Relaxed structures from a DFT study of Mo on Zr's site in free-standing monolayer 1T-ZrS2

They can include metastable forms and reference structures, such as a clean host or a free molecule. Learned potentials proposed many of the starting structures, and made any amorphous part.

A slab (MoS72Zr35, charge -2, net moment 2 μB), relaxed in r2SCAN+rVV10:
108
Lattice="22.0701 0 0 -11.035 19.1132 0 0 0 19" pbc="T T F"
S 1.786 1.037 8.043
S 20.28 1.036 8.039
S 7.351 4.247 8.044
S 14.719 4.246 8.047
S 9.193 7.437 8.046
S 11.034 10.627 8.045
S 11.033 17.047 8.044
S 5.497 1.054 8.051
S 9.19 1.057 8.058
S 12.879 1.057 8.055
S 16.571 1.054 8.06
S 0 4.235 8.054
S 3.657 4.238 8.058
S 11.034 4.247 8.052
S 18.409 4.238 8.06
S -1.833 7.43 8.066
S 1.831 7.431 8.06
S 5.508 7.436 8.059
S 12.875 7.437 8.052
S 16.559 7.435 8.054
S -3.675 10.623 8.062
S -0.002 10.621 8.071
S 3.675 10.624 8.062
S 7.352 10.63 8.06
S 14.715 10.629 8.059
S -5.52 13.817 8.068
S -1.841 13.807 8.066
S 1.84 13.808 8.073
S 5.518 13.816 8.065
S 9.195 13.829 8.061
S 12.872 13.827 8.054
S -7.37 16.997 8.052
S -3.689 16.986 8.067
S 0 16.986 8.063
S 3.687 16.987 8.07
S 7.369 16.997 8.056
Mo 0 -0.001 9.502
Zr 3.586 0.001 9.496
Zr 7.324 0.001 9.498
Zr 11.035 0.001 9.5
Zr 14.746 0 9.502
Zr 18.482 0.002 9.499
Zr -1.794 3.11 9.502
Zr 1.794 3.112 9.503
Zr 5.491 3.174 9.475
Zr 9.187 3.182 9.489
Zr 12.882 3.181 9.491
Zr 16.577 3.174 9.48
Zr -3.662 6.344 9.501
Zr 0.001 6.345 9.521
Zr 3.663 6.345 9.499
Zr 7.348 6.37 9.49
Zr 11.035 6.373 9.489
Zr 14.722 6.37 9.491
Zr -1.841 9.547 9.511
Zr 1.841 9.548 9.511
Zr -5.518 9.557 9.501
Zr 5.517 9.557 9.502
Zr 9.194 9.567 9.491
Zr 12.874 9.568 9.49
Zr -3.688 12.746 9.511
Zr 0 12.741 9.513
Zr 3.687 12.745 9.514
Zr -7.373 12.77 9.5
Zr 7.372 12.769 9.503
Zr 11.033 12.771 9.479
Zr -5.544 15.943 9.522
Zr -1.848 15.933 9.512
Zr 1.847 15.933 9.513
Zr 5.542 15.941 9.526
Zr 9.239 16.005 9.504
Zr 12.827 16.004 9.5
S 3.667 2.115 10.946
S 7.348 2.127 10.931
S 11.034 2.128 10.938
S 14.723 2.128 10.935
S 18.404 2.115 10.948
S -1.838 5.288 10.947
S 1.839 5.287 10.941
S 5.516 5.298 10.938
S 9.195 5.307 10.93
S 12.876 5.308 10.937
S 16.554 5.298 10.935
S -3.681 8.486 10.943
S 3.682 8.485 10.942
S 7.36 8.491 10.942
S 11.036 8.495 10.931
S 14.709 8.492 10.94
S -5.525 11.681 10.947
S -1.841 11.677 10.95
S 5.527 11.68 10.944
S 9.205 11.685 10.941
S 12.867 11.685 10.934
S -7.375 14.877 10.943
S 7.377 14.877 10.946
S 11.036 14.878 10.949
S -5.538 18.063 10.939
S -1.845 18.058 10.945
S 1.844 18.058 10.943
S 5.538 18.062 10.947
S 0 2.066 10.96
S 0 8.487 10.956
S 1.841 11.678 10.957
S -3.685 14.869 10.955
S 0.001 14.868 10.951
S 3.684 14.869 10.958
S -9.244 18.08 10.961
S 9.246 18.081 10.959

A slab (MoS72Zr35, charge -2, net moment 4 μB), relaxed in r2SCAN+rVV10:
108
Lattice="22.0701 0 0 -11.035 19.1132 0 0 0 19" pbc="T T F"
S 1.789 1.037 8.044
S 20.279 1.034 8.045
S 7.35 4.245 8.048
S 11.035 4.245 8.047
S 5.51 7.433 8.05
S 12.876 7.434 8.046
S 7.353 10.625 8.05
S 11.034 10.626 8.048
S 11.033 17.045 8.044
S 5.497 1.05 8.056
S 9.19 1.057 8.054
S 12.878 1.055 8.06
S 16.57 1.051 8.057
S -0.001 4.237 8.059
S 3.659 4.239 8.053
S 14.717 4.245 8.051
S 18.41 4.239 8.057
S -1.83 7.428 8.064
S 1.828 7.427 8.068
S 9.191 7.436 8.051
S 16.56 7.433 8.059
S -3.676 10.622 8.064
S 0 10.618 8.062
S 3.672 10.622 8.064
S 14.715 10.626 8.054
S -5.519 13.815 8.062
S -1.842 13.806 8.068
S 1.84 13.805 8.061
S 5.516 13.817 8.067
S 9.194 13.824 8.051
S 12.874 13.828 8.056
S -7.369 16.996 8.058
S -3.689 16.985 8.063
S -0.002 16.985 8.064
S 3.687 16.985 8.064
S 7.366 16.996 8.058
Mo 0 -0.001 9.5
Zr 3.589 -0.001 9.499
Zr 7.327 0.003 9.497
Zr 11.035 0 9.5
Zr 18.478 0.001 9.501
Zr -1.794 3.113 9.502
Zr 1.8 3.118 9.501
Zr 5.493 3.174 9.474
Zr 9.188 3.184 9.49
Zr 12.878 3.181 9.493
Zr 16.575 3.174 9.477
Zr -3.662 6.347 9.502
Zr 0.003 6.347 9.526
Zr 3.667 6.351 9.501
Zr 7.347 6.369 9.492
Zr 11.033 6.373 9.49
Zr 14.719 6.37 9.494
Zr -1.838 9.549 9.51
Zr 1.843 9.547 9.509
Zr -5.518 9.556 9.499
Zr 5.518 9.557 9.5
Zr 9.192 9.565 9.491
Zr 12.873 9.564 9.49
Zr -3.685 12.744 9.506
Zr 0.003 12.74 9.51
Zr 3.688 12.742 9.508
Zr -7.372 12.766 9.499
Zr 7.369 12.763 9.499
Zr 11.032 12.766 9.475
Zr -5.541 15.942 9.522
Zr -1.844 15.932 9.507
Zr 1.846 15.929 9.51
Zr 5.539 15.938 9.524
Zr 9.233 15.997 9.499
Zr 12.827 15.998 9.498
Zr 3.708 19.111 9.504
S 3.67 2.117 10.942
S 7.348 2.128 10.935
S 11.037 2.127 10.935
S 14.724 2.128 10.937
S 18.404 2.116 10.942
S -1.839 5.285 10.945
S 1.841 5.289 10.949
S 5.519 5.296 10.933
S 9.195 5.308 10.939
S 12.877 5.307 10.932
S 16.554 5.298 10.938
S -3.68 8.487 10.946
S 3.682 8.488 10.95
S 7.364 8.491 10.936
S 11.035 8.495 10.938
S 14.712 8.491 10.936
S -5.524 11.68 10.94
S 1.844 11.677 10.949
S 5.526 11.68 10.949
S 9.207 11.686 10.932
S 12.865 11.685 10.936
S -7.375 14.874 10.943
S -3.682 14.868 10.949
S 7.376 14.874 10.947
S 11.036 14.876 10.941
S -5.535 18.062 10.942
S -1.843 18.058 10.94
S 1.844 18.056 10.946
S 5.538 18.063 10.944
S 0.003 2.069 10.956
S 0.001 8.487 10.952
S -1.841 11.679 10.953
S 0 14.868 10.953
S 3.686 14.868 10.951
S -9.244 18.078 10.956
S 9.245 18.076 10.955

A slab (MoS72Zr35, charge -2, net moment 2 μB), relaxed in HSE06:
108
Lattice="22.0655 0 0 -11.0328 19.1093 0 0 0 19" pbc="T T F"
S 11.033 10.62 8.05
S 11.032 17.04 8.047
S 1.794 1.039 8.055
S 20.272 1.041 8.054
S 5.5 1.056 8.068
S 9.187 1.06 8.074
S 12.874 1.06 8.068
S 16.567 1.056 8.068
S 0 4.234 8.068
S 3.66 4.238 8.075
S 7.352 4.247 8.064
S 11.031 4.246 8.072
S 14.713 4.247 8.062
S 18.406 4.239 8.072
S -1.831 7.425 8.079
S 1.832 7.424 8.073
S 5.508 7.43 8.074
S 9.192 7.432 8.061
S 12.872 7.433 8.067
S 16.555 7.431 8.068
S -3.674 10.619 8.066
S -0.002 10.614 8.073
S 3.674 10.617 8.062
S 7.35 10.623 8.064
S 14.713 10.625 8.067
S -5.518 13.816 8.071
S -1.842 13.805 8.064
S 1.838 13.805 8.067
S 5.517 13.813 8.059
S 9.193 13.824 8.056
S 12.872 13.823 8.055
S -7.365 16.997 8.059
S -3.69 16.988 8.075
S -0.002 16.987 8.064
S 3.685 16.987 8.068
S 7.366 16.997 8.054
Zr 3.587 -0.001 9.503
Zr 7.323 0.003 9.506
Zr 11.033 0 9.504
Zr 14.743 0.001 9.501
Zr 18.475 0.001 9.498
Zr -1.793 3.11 9.51
Zr 1.795 3.113 9.506
Zr 5.492 3.174 9.488
Zr 9.185 3.183 9.504
Zr 12.878 3.181 9.502
Zr 16.571 3.177 9.484
Zr -3.66 6.343 9.508
Zr 0.002 6.347 9.529
Zr 3.664 6.345 9.511
Zr 7.346 6.37 9.502
Zr 11.032 6.374 9.503
Zr 14.719 6.371 9.5
Zr -1.839 9.545 9.512
Zr 1.841 9.546 9.51
Zr -5.516 9.555 9.503
Zr 5.516 9.556 9.503
Zr 9.191 9.564 9.493
Zr 12.872 9.567 9.494
Zr -3.686 12.741 9.506
Zr 0.001 12.737 9.5
Zr 3.686 12.74 9.502
Zr -7.372 12.766 9.498
Zr 7.372 12.765 9.49
Zr 11.029 12.764 9.47
Zr -5.541 15.936 9.52
Zr -1.847 15.928 9.505
Zr 1.846 15.928 9.503
Zr 5.538 15.936 9.513
Zr 9.234 16 9.494
Zr 12.824 15.997 9.492
Mo -11.033 19.107 9.501
S 3.667 2.115 10.945
S 7.347 2.125 10.937
S 11.033 2.124 10.942
S 14.721 2.124 10.932
S 18.398 2.112 10.943
S -1.837 5.288 10.947
S 1.84 5.285 10.943
S 5.517 5.298 10.944
S 9.194 5.306 10.936
S 12.873 5.307 10.94
S 16.551 5.296 10.935
S -3.679 8.486 10.939
S 3.682 8.487 10.939
S 7.359 8.494 10.942
S 11.034 8.496 10.93
S 14.707 8.493 10.939
S -5.522 11.68 10.938
S -1.838 11.677 10.937
S 1.841 11.678 10.942
S 5.525 11.682 10.929
S 9.201 11.686 10.929
S 12.863 11.685 10.925
S -7.373 14.871 10.932
S -3.682 14.865 10.945
S 0.002 14.863 10.933
S 3.683 14.864 10.94
S 7.373 14.872 10.926
S 11.032 14.874 10.932
S 1.845 18.05 10.932
S -5.535 18.056 10.936
S -1.843 18.05 10.939
S 5.533 18.054 10.935
S 9.235 18.067 10.947
S 0.002 2.068 10.952
S 0.001 8.488 10.953
S -9.236 18.067 10.951

A slab (MoS72Zr35, charge +2), relaxed in HSE06:
108
Lattice="22.0655 0 0 -11.0328 19.1093 0 0 0 19" pbc="T T F"
S 5.539 1.104 8.016
S 16.519 1.104 8.012
S -0.001 4.221 8.004
S 3.726 4.246 8.017
S 18.333 4.248 8.013
S -1.844 13.801 8.05
S 1.838 13.8 8.049
S 9.216 13.754 8.012
S 12.845 13.753 8.011
S -7.379 16.999 8.002
S 7.375 16.998 7.998
S 9.184 1.078 8.094
S 12.874 1.078 8.093
S 7.361 4.25 8.119
S 11.029 4.255 8.135
S 14.697 4.251 8.117
S -1.85 7.416 8.058
S 1.845 7.415 8.058
S 5.526 7.415 8.095
S 9.199 7.424 8.135
S 12.859 7.424 8.135
S 16.533 7.416 8.095
S -3.69 10.608 8.064
S -0.003 10.611 8.051
S 3.684 10.608 8.063
S 7.37 10.61 8.093
S 11.03 10.603 8.116
S 14.689 10.61 8.094
S -5.536 13.798 8.055
S 5.53 13.797 8.053
S -3.688 17 8.055
S -0.004 16.996 8.062
S 3.681 17 8.053
S 1.634 0.943 8.164
S 20.427 0.944 8.161
S 11.031 17.22 8.161
Zr 3.738 0.065 9.315
Zr 18.324 0.066 9.311
Zr 1.925 3.204 9.317
Zr 20.134 3.205 9.311
Zr 9.218 15.836 9.311
Zr 12.842 15.833 9.309
Zr -3.675 6.401 9.513
Zr -0.004 6.351 9.475
Zr 3.669 6.401 9.514
Zr -5.518 9.554 9.5
Zr -1.833 9.556 9.48
Zr 1.827 9.556 9.479
Zr 5.512 9.554 9.498
Zr -7.326 12.725 9.511
Zr -3.674 12.744 9.478
Zr -0.003 12.738 9.491
Zr 3.668 12.745 9.478
Zr 7.321 12.727 9.511
Zr -5.535 15.931 9.472
Zr -1.844 15.914 9.478
Zr 1.838 15.914 9.476
Zr 5.529 15.932 9.467
Zr -3.654 19.086 9.512
Zr -0.003 19.106 9.497
Zr 3.65 19.086 9.511
Zr 5.557 3.209 9.56
Zr 9.203 3.186 9.561
Zr 12.857 3.186 9.559
Zr 16.503 3.208 9.557
Zr 7.361 6.377 9.561
Zr 11.03 6.368 9.592
Zr 14.699 6.377 9.56
Zr 9.188 9.541 9.559
Zr 12.871 9.541 9.559
Zr 11.029 12.688 9.555
Mo 0.002 0 9.929
S -0.003 2.016 10.898
S 3.627 2.093 10.859
S 18.432 2.094 10.854
S -1.829 5.217 10.872
S 1.822 5.217 10.875
S -3.667 8.486 10.935
S -0.003 8.465 10.906
S 3.661 8.486 10.934
S -5.517 11.692 10.933
S -1.845 11.675 10.913
S 1.839 11.675 10.913
S 5.511 11.692 10.933
S -7.429 14.917 10.87
S -3.704 14.875 10.904
S -0.003 14.865 10.912
S 3.699 14.876 10.901
S 7.422 14.918 10.869
S 11.03 14.916 10.853
S -1.854 18.036 10.932
S 1.847 18.036 10.932
S -9.288 18.098 10.898
S -5.603 18.078 10.873
S 5.598 18.078 10.869
S 9.284 18.1 10.892
S 7.334 2.098 10.963
S 11.03 2.097 10.973
S 14.726 2.098 10.961
S 5.485 5.302 10.965
S 9.18 5.3 11.002
S 12.879 5.299 11.001
S 16.575 5.301 10.962
S 7.332 8.504 10.974
S 11.029 8.504 11
S 14.727 8.503 10.974
S 9.181 11.704 10.961
S 12.879 11.704 10.961

A slab (MoS72Zr35, charge +1, net moment 1 μB), relaxed in HSE06:
108
Lattice="22.0655 0 0 -11.0328 19.1093 0 0 0 19" pbc="T T F"
S 0 10.61 8.045
S -5.535 13.805 8.05
S -1.845 13.805 8.041
S 1.845 13.805 8.043
S 1.717 0.998 8.108
S 20.35 0.992 8.108
S 5.477 1.065 8.077
S 9.182 1.069 8.078
S 12.881 1.068 8.077
S 16.587 1.061 8.075
S 0.006 4.206 8.072
S 3.654 4.215 8.089
S 7.341 4.239 8.098
S 11.031 4.246 8.097
S 14.722 4.239 8.093
S 18.41 4.217 8.079
S -1.841 7.413 8.058
S 1.841 7.413 8.06
S 5.516 7.419 8.081
S 9.193 7.429 8.096
S 12.87 7.429 8.095
S 16.549 7.419 8.077
S -3.686 10.61 8.053
S 3.686 10.611 8.057
S 7.364 10.62 8.078
S 11.032 10.626 8.09
S 14.7 10.62 8.076
S 5.533 13.807 8.054
S 9.21 13.828 8.071
S 12.854 13.823 8.063
S -7.389 17.013 8.054
S -3.691 17.001 8.052
S 0 16.998 8.053
S 3.692 16.998 8.055
S 7.391 17.007 8.061
S 11.029 17.116 8.085
Mo 0.02 -0.001 9.497
Zr 3.682 0 9.501
Zr 7.358 0 9.5
Zr 11.035 0 9.5
Zr 14.713 0.001 9.499
Zr 18.396 -0.001 9.503
Zr -1.829 3.179 9.511
Zr 1.827 3.188 9.532
Zr 5.511 3.187 9.532
Zr 9.192 3.186 9.527
Zr 12.873 3.185 9.524
Zr 16.555 3.184 9.523
Zr -3.677 6.367 9.502
Zr -0.002 6.372 9.484
Zr 3.678 6.37 9.502
Zr 7.355 6.369 9.526
Zr 11.033 6.369 9.532
Zr 14.711 6.369 9.522
Zr -5.516 9.553 9.498
Zr -1.84 9.556 9.478
Zr 1.839 9.556 9.48
Zr 5.516 9.556 9.503
Zr 9.193 9.553 9.523
Zr 12.871 9.554 9.522
Zr -7.355 12.739 9.499
Zr -3.677 12.74 9.474
Zr 0 12.74 9.468
Zr 3.678 12.741 9.478
Zr 7.356 12.742 9.498
Zr 11.029 12.738 9.518
Zr -5.521 15.923 9.468
Zr -1.84 15.923 9.473
Zr 1.84 15.924 9.475
Zr 5.521 15.926 9.476
Zr 9.202 15.931 9.496
Zr 12.861 15.921 9.473
S -0.003 1.993 10.916
S 3.645 2.097 10.948
S 7.342 2.109 10.948
S 11.033 2.111 10.946
S 14.725 2.11 10.944
S 18.422 2.103 10.942
S -1.823 5.283 10.932
S 1.821 5.288 10.94
S 16.566 5.302 10.946
S -3.668 8.49 10.923
S -0.001 8.484 10.912
S 3.667 8.49 10.926
S 7.347 8.499 10.948
S 14.719 8.498 10.944
S -5.516 11.691 10.92
S -1.84 11.681 10.904
S 1.837 11.681 10.906
S 5.516 11.691 10.923
S 9.192 11.696 10.943
S 12.874 11.696 10.941
S -7.378 14.895 10.913
S -3.691 14.871 10.902
S -0.001 14.864 10.902
S 3.689 14.871 10.907
S 7.374 14.891 10.923
S 11.039 14.903 10.932
S -5.555 18.044 10.924
S -1.85 18.041 10.922
S 1.849 18.042 10.922
S 5.552 18.047 10.926
S -9.317 18.113 10.893
S 9.316 18.117 10.895
S 5.499 5.305 10.951
S 9.188 5.305 10.959
S 12.878 5.304 10.957
S 11.033 8.5 10.956

A slab (MoS72Zr35, charge +1, net moment 1 μB), relaxed in HSE06:
108
Lattice="22.0655 0 0 -11.0328 19.1093 0 0 0 19" pbc="T T F"
S -3.684 10.613 8.047
S 0 10.612 8.038
S 3.684 10.612 8.047
S -1.842 13.812 8.033
S 1.842 13.812 8.032
S -3.685 17.007 8.044
S 0 17.001 8.042
S 3.685 17.006 8.041
S 11.032 17.056 8.008
S 1.732 1.029 8.102
S 20.335 1.029 8.101
S 5.482 1.053 8.058
S 9.182 1.067 8.061
S 12.883 1.067 8.059
S 16.585 1.053 8.055
S 0.001 4.223 8.112
S 3.63 4.217 8.086
S 7.344 4.247 8.064
S 14.721 4.248 8.061
S 18.436 4.217 8.083
S 11.032 4.252 8.065
S -1.829 7.42 8.057
S 1.83 7.42 8.058
S 5.516 7.434 8.06
S 9.194 7.445 8.075
S 12.871 7.446 8.074
S 16.55 7.434 8.058
S 7.369 10.629 8.066
S 14.696 10.63 8.066
S 11.033 10.651 8.1
S -5.536 13.811 8.055
S 5.536 13.81 8.054
S 9.216 13.879 8.128
S 12.85 13.88 8.129
S -7.411 16.964 8.098
S 7.412 16.964 8.097
Mo 11.033 18.874 9.241
Zr 3.659 0.009 9.485
Zr 7.351 0.022 9.506
Zr 11.033 0.014 9.489
Zr 14.715 0.022 9.503
Zr 18.406 0.008 9.485
Zr 5.49 3.194 9.483
Zr 9.188 3.19 9.494
Zr 12.879 3.19 9.492
Zr 16.576 3.194 9.479
Zr 3.67 6.35 9.474
Zr 18.396 6.35 9.472
Zr 0 6.371 9.503
Zr 7.353 6.368 9.498
Zr 11.033 6.365 9.498
Zr 14.714 6.368 9.496
Zr -5.499 9.538 9.497
Zr 5.5 9.538 9.498
Zr -1.837 9.553 9.478
Zr 1.837 9.553 9.478
Zr 9.199 9.55 9.52
Zr 12.867 9.55 9.52
Zr -3.669 12.741 9.461
Zr 0 12.735 9.456
Zr 3.669 12.741 9.461
Zr 7.338 12.7 9.484
Zr 14.728 12.701 9.485
Zr -5.473 15.946 9.461
Zr -1.827 15.931 9.472
Zr 1.827 15.931 9.471
Zr 5.473 15.945 9.458
Zr -1.781 3.166 9.605
Zr 1.782 3.166 9.606
Zr 11.033 12.746 9.554
Zr -9.089 15.879 9.668
Zr 9.089 15.878 9.667
S 0 1.994 10.906
S 3.679 2.091 10.944
S 7.342 2.129 10.923
S 11.034 2.127 10.921
S 14.724 2.128 10.92
S 18.386 2.092 10.941
S 5.505 5.304 10.922
S 9.191 5.31 10.929
S 12.876 5.31 10.928
S 16.561 5.303 10.919
S -3.673 8.494 10.915
S 0 8.505 10.919
S 3.673 8.494 10.916
S 7.346 8.496 10.931
S 11.033 8.495 10.945
S 14.72 8.495 10.93
S -5.511 11.695 10.918
S -1.837 11.689 10.898
S 1.838 11.689 10.898
S 5.511 11.695 10.917
S -3.677 14.87 10.902
S 0.001 14.865 10.899
S 3.678 14.87 10.9
S -5.541 18.049 10.916
S -1.843 18.048 10.913
S 1.845 18.048 10.911
S 5.541 18.049 10.914
S -9.36 18.142 10.86
S 9.359 18.141 10.86
S -1.84 5.319 10.953
S 1.84 5.32 10.954
S 9.177 11.689 10.95
S 12.889 11.689 10.95
S -7.31 14.873 10.992
S 7.309 14.873 10.991
S 11.033 14.895 10.988

A slab (MoS72Zr35, net moment 2 μB), relaxed in HSE06:
108
Lattice="22.0655 0 0 -11.0328 19.1093 0 0 0 19" pbc="T T F"
S 20.294 1.018 8.026
S 16.553 1.058 8.036
S 0.018 4.233 8.045
S 18.39 4.24 8.035
S 7.374 16.973 8.048
S 1.76 0.996 8.106
S 5.479 1.041 8.099
S 9.18 1.057 8.076
S 12.868 1.058 8.064
S 3.656 4.216 8.071
S 7.343 4.239 8.075
S 11.025 4.245 8.069
S 14.708 4.245 8.055
S -1.837 7.425 8.06
S 1.836 7.42 8.067
S 5.507 7.423 8.071
S 9.187 7.432 8.075
S 12.866 7.434 8.069
S 16.548 7.431 8.064
S -3.682 10.619 8.07
S -0.003 10.613 8.066
S 3.678 10.613 8.067
S 7.355 10.624 8.072
S 11.03 10.626 8.075
S 14.705 10.627 8.077
S -5.527 13.814 8.085
S -1.847 13.802 8.074
S 1.837 13.801 8.066
S 5.522 13.804 8.067
S 9.206 13.831 8.073
S 12.868 13.84 8.1
S -7.388 17.002 8.11
S -3.697 16.984 8.084
S -0.007 16.983 8.07
S 3.681 16.983 8.059
S 11.046 17.083 8.108
Zr 18.433 0.009 9.431
Zr 20.238 3.133 9.426
Mo -0.001 -0.001 9.496
Zr 7.336 0 9.512
Zr 11.03 -0.002 9.5
Zr 1.819 3.155 9.501
Zr 5.504 3.169 9.504
Zr 9.188 3.18 9.504
Zr 12.872 3.18 9.492
Zr 16.556 3.177 9.471
Zr -0.012 6.351 9.497
Zr 3.668 6.357 9.499
Zr 7.348 6.364 9.506
Zr 11.03 6.368 9.502
Zr 14.713 6.367 9.491
Zr 18.395 6.353 9.489
Zr -1.843 9.549 9.498
Zr 1.834 9.547 9.495
Zr 5.513 9.552 9.501
Zr 9.193 9.559 9.507
Zr 12.87 9.558 9.503
Zr 16.546 9.553 9.501
Zr -3.685 12.739 9.51
Zr -0.003 12.738 9.499
Zr 3.678 12.741 9.495
Zr 7.358 12.747 9.5
Zr 11.037 12.754 9.502
Zr 14.697 12.753 9.513
Zr -5.529 15.928 9.527
Zr -1.845 15.926 9.508
Zr 1.838 15.926 9.498
Zr 5.522 15.937 9.496
Zr 9.205 15.95 9.506
Zr 3.692 19.107 9.488
Zr -9.213 15.974 9.573
Zr -7.405 19.096 9.572
S -0.02 2.02 10.892
S 7.346 2.123 10.942
S 11.034 2.123 10.931
S 14.724 2.122 10.916
S 18.416 2.105 10.89
S -1.84 5.266 10.901
S 1.821 5.276 10.929
S 5.504 5.302 10.934
S 9.19 5.306 10.936
S 12.874 5.304 10.926
S 16.554 5.292 10.916
S -3.678 8.479 10.925
S -0.003 8.48 10.926
S 3.671 8.482 10.929
S 7.349 8.493 10.935
S 11.03 8.493 10.935
S 14.709 8.487 10.931
S -5.521 11.675 10.937
S -1.839 11.672 10.932
S 1.84 11.674 10.926
S 5.52 11.683 10.93
S 9.191 11.687 10.934
S 12.864 11.681 10.941
S -3.681 14.862 10.945
S 0.002 14.861 10.932
S 3.685 14.867 10.926
S 7.37 14.889 10.931
S -1.841 18.048 10.937
S 1.847 18.05 10.925
S 5.548 18.065 10.902
S 9.271 18.113 10.894
S 3.654 2.133 10.955
S -7.362 14.867 10.965
S 11.01 14.873 10.956
S -5.525 18.048 10.965
S -9.265 18.087 10.974

A slab (MoS72Zr35, charge +2), relaxed in rev-vdW-DF2:
108
Lattice="21.9866 0 0 -10.9933 19.041 0 0 0 19" pbc="T T F"
S 9.149 1.069 8.048
S 12.837 1.07 8.045
S -1.844 7.373 8.01
S 1.846 7.372 8.011
S 5.5 7.388 8.048
S 16.486 7.389 8.045
S -3.688 10.565 7.996
S 0.001 10.563 7.964
S 3.689 10.563 7.996
S 7.345 10.583 8.046
S 14.642 10.583 8.046
S -5.531 13.759 8.013
S -1.846 13.76 7.965
S 1.846 13.759 7.963
S 5.532 13.755 8.008
S -3.688 16.953 8.013
S -0.001 16.954 7.996
S 3.685 16.953 8.007
S 1.757 1.011 8.13
S 5.409 1.024 8.119
S 16.575 1.028 8.108
S 20.223 1.021 8.101
S 0 4.163 8.128
S 3.593 4.171 8.115
S 7.306 4.219 8.079
S 10.993 4.228 8.069
S 14.679 4.219 8.076
S 18.392 4.174 8.111
S 9.157 7.407 8.07
S 12.828 7.407 8.069
S 10.993 10.603 8.077
S 9.178 13.842 8.11
S 12.812 13.844 8.116
S -7.391 16.961 8.136
S 7.388 16.959 8.123
S 10.999 17.011 8.12
Mo 21.965 0.004 9.122
Zr 0.001 6.392 9.431
Zr -1.835 9.531 9.426
Zr 1.836 9.531 9.426
Zr -3.657 12.686 9.427
Zr 0 12.694 9.389
Zr 3.657 12.685 9.425
Zr -5.459 15.847 9.436
Zr 5.458 15.844 9.425
Zr -1.822 15.866 9.427
Zr 1.821 15.865 9.424
Zr 7.35 0.023 9.489
Zr 10.991 0.003 9.499
Zr 14.63 0.023 9.484
Zr 5.483 3.164 9.53
Zr 9.159 3.183 9.525
Zr 12.827 3.183 9.524
Zr 16.503 3.167 9.527
Zr 7.335 6.34 9.526
Zr 10.993 6.347 9.508
Zr 14.65 6.341 9.524
Zr 3.696 6.355 9.49
Zr 18.289 6.359 9.485
Zr 5.499 9.518 9.499
Zr 9.17 9.518 9.524
Zr 12.817 9.517 9.524
Zr 16.487 9.521 9.499
Zr 7.337 12.661 9.487
Zr 10.996 12.71 9.527
Zr 14.65 12.663 9.487
Zr 1.807 3.25 9.701
Zr -1.811 3.258 9.697
Zr 9.081 15.847 9.692
Zr -9.081 15.851 9.709
Zr -7.278 18.98 9.711
Zr 7.266 18.981 9.69
S -0.007 1.899 10.893
S -3.641 8.47 10.92
S 0 8.475 10.889
S 3.642 8.471 10.921
S -1.82 11.643 10.87
S 1.822 11.643 10.869
S -5.478 11.651 10.92
S 5.479 11.653 10.919
S -3.653 14.803 10.891
S 0.001 14.797 10.869
S 3.656 14.805 10.886
S -1.835 17.959 10.921
S 1.839 17.959 10.919
S -9.345 18.087 10.902
S 9.348 18.096 10.888
S 3.656 2.115 11.037
S 7.325 2.1 10.968
S 10.994 2.101 10.958
S 14.663 2.099 10.964
S 18.331 2.108 11.026
S -1.807 5.342 11.005
S 1.805 5.342 11.006
S 5.481 5.293 10.968
S 9.16 5.289 10.973
S 12.827 5.288 10.971
S 16.506 5.293 10.965
S 7.317 8.47 10.958
S 10.993 8.465 10.972
S 14.67 8.47 10.957
S 9.15 11.649 10.965
S 12.837 11.648 10.966
S -7.268 14.802 11.009
S 7.271 14.809 11.001
S 10.988 14.819 11.032
S -5.461 17.934 11.01
S 5.466 17.934 11.001
